Relaxed structures: PbTiO3/CaSnO3 on La0.5Bi0.5ScO3(001)

Each layer is strained to the substrate's lattice, and an alloy is one ordered cell. In a superlattice, the layers' middles were held while the interfaces relaxed.

Bulk PbTiO3, strained in its (001) plane, started from a⁻a⁻c⁻ tilts (PbTiO3), relaxed in r2SCAN:
{"group": "Imma", "cell": {"a": 5.715, "b": 7.699, "c": 5.715}, "sites": [["O", "4e", 0, 0.25, 0.0295], ["O", "8g", 0.25, 0.0178, 0.75], ["Pb", "4e", 0, 0.25, 0.5075], ["Ti", "4a", 0, 0, 0]]}

A superlattice of the two layers (11 Ca, 72 O, 13 Pb, 11 Sn and 13 Ti atoms), relaxed in r2SCAN:
120
Lattice="5.715 0 0 0 5.715 0 0 0 46.4466" pbc="T T T"
Ti 2.82 2.759 0.099
Sn 5.714 5.663 0.077
O 4.108 1.36 0.376
O 4.392 4.146 0.4
Ca 5.676 2.629 1.919
O 2.349 3.015 1.946
Ca 2.888 5.418 1.924
O 0.556 0.228 2.001
O 3.984 1.132 3.5
O 4.566 4.002 3.492
Sn 5.694 0.002 3.923
Sn 2.865 2.844 3.913
O 1.151 1.689 4.325
O 1.697 4.538 4.294
Ca 2.787 0.269 5.835
Ca 0.064 3.129 5.847
O 3.462 2.623 5.851
O 5.107 5.477 5.855
O 1.157 1.692 7.376
O 1.701 4.55 7.376
Sn 0 0 7.79
Sn 2.857 2.857 7.79
O 4.014 1.165 8.204
O 4.558 4.023 8.204
O 0.596 0.227 9.737
Ca 5.653 2.584 9.737
O 2.261 3.084 9.737
Ca 2.919 5.442 9.737
O 4.014 1.165 11.271
O 4.558 4.023 11.271
Sn 0 0 11.685
Sn 2.857 2.857 11.685
O 1.157 1.692 12.098
O 1.701 4.55 12.098
Ca 2.796 0.273 13.632
O 3.454 2.631 13.632
Ca 0.062 3.131 13.632
O 5.119 5.488 13.632
O 1.156 1.69 15.148
O 1.698 4.554 15.171
Sn 5.708 0.009 15.574
Sn 2.853 2.855 15.571
O 4.005 1.165 15.99
O 4.551 4.029 16
O 0.579 0.249 17.516
Ca 5.641 2.609 17.549
O 2.254 3.065 17.508
Ca 2.9 5.432 17.514
O 4 1.184 19.068
O 4.505 4.056 19.085
Sn 5.699 0.01 19.455
Sn 2.817 2.848 19.459
O 1.647 4.531 19.771
O 1.085 1.743 19.866
O 3.31 2.771 21.441
Pb 2.8 0.168 21.475
Ca 0.006 3.121 21.52
O 5.374 5.521 21.463
O 1.296 1.443 23.109
O 1.492 4.217 23.141
Ti 5.674 0.2 23.328
Ti 2.909 3.044 23.322
O 4.247 1.331 23.511
O 4.337 4.167 23.515
Pb 2.854 0.302 25.308
O 2.679 2.721 25.265
Pb 0.049 3.156 25.271
O 0.19 5.59 25.262
O 4.289 1.343 27.078
O 4.287 4.209 27.077
Ti 5.714 0.18 27.189
Ti 2.877 3.043 27.189
O 1.43 1.333 27.321
O 1.44 4.197 27.32
Pb 2.845 0.221 29.142
O 3.019 2.759 29.119
Pb 0.045 3.077 29.135
O 5.556 5.62 29.12
O 1.428 1.429 30.909
O 1.429 4.287 30.909
Ti 0 0 31.047
Ti 2.857 2.857 31.047
O 4.286 1.428 31.185
O 4.287 4.286 31.185
O 0.169 0 32.972
Pb 2.901 0 32.972
O 2.688 2.858 32.972
Pb 5.671 2.857 32.972
O 4.286 1.428 34.759
O 4.287 4.286 34.759
Ti 0 0 34.897
Ti 2.857 2.857 34.897
O 1.428 1.429 35.035
O 1.429 4.287 35.035
Pb 2.814 0 36.822
O 5.546 0 36.822
Pb 0.044 2.858 36.822
O 3.027 2.857 36.822
O 1.437 1.527 38.63
O 1.418 4.386 38.627
Ti 5.689 5.553 38.741
Ti 2.887 2.693 38.753
O 4.279 1.492 38.856
O 4.295 4.352 38.856
O 0.156 0.14 40.68
Pb 0.054 2.568 40.664
O 2.702 3.004 40.68
Pb 2.82 5.414 40.671
O 4.296 1.525 42.47
O 4.287 4.373 42.482
Ti 2.894 2.685 42.63
Ti 5.683 5.555 42.593
O 1.429 1.559 42.716
O 1.42 4.41 42.73
O 5.5 0.17 44.51
Pb 0.031 2.657 44.477
Pb 2.815 5.448 44.509
O 3.06 2.972 44.552
O 1.293 1.659 46.301
O 1.638 4.461 46.304
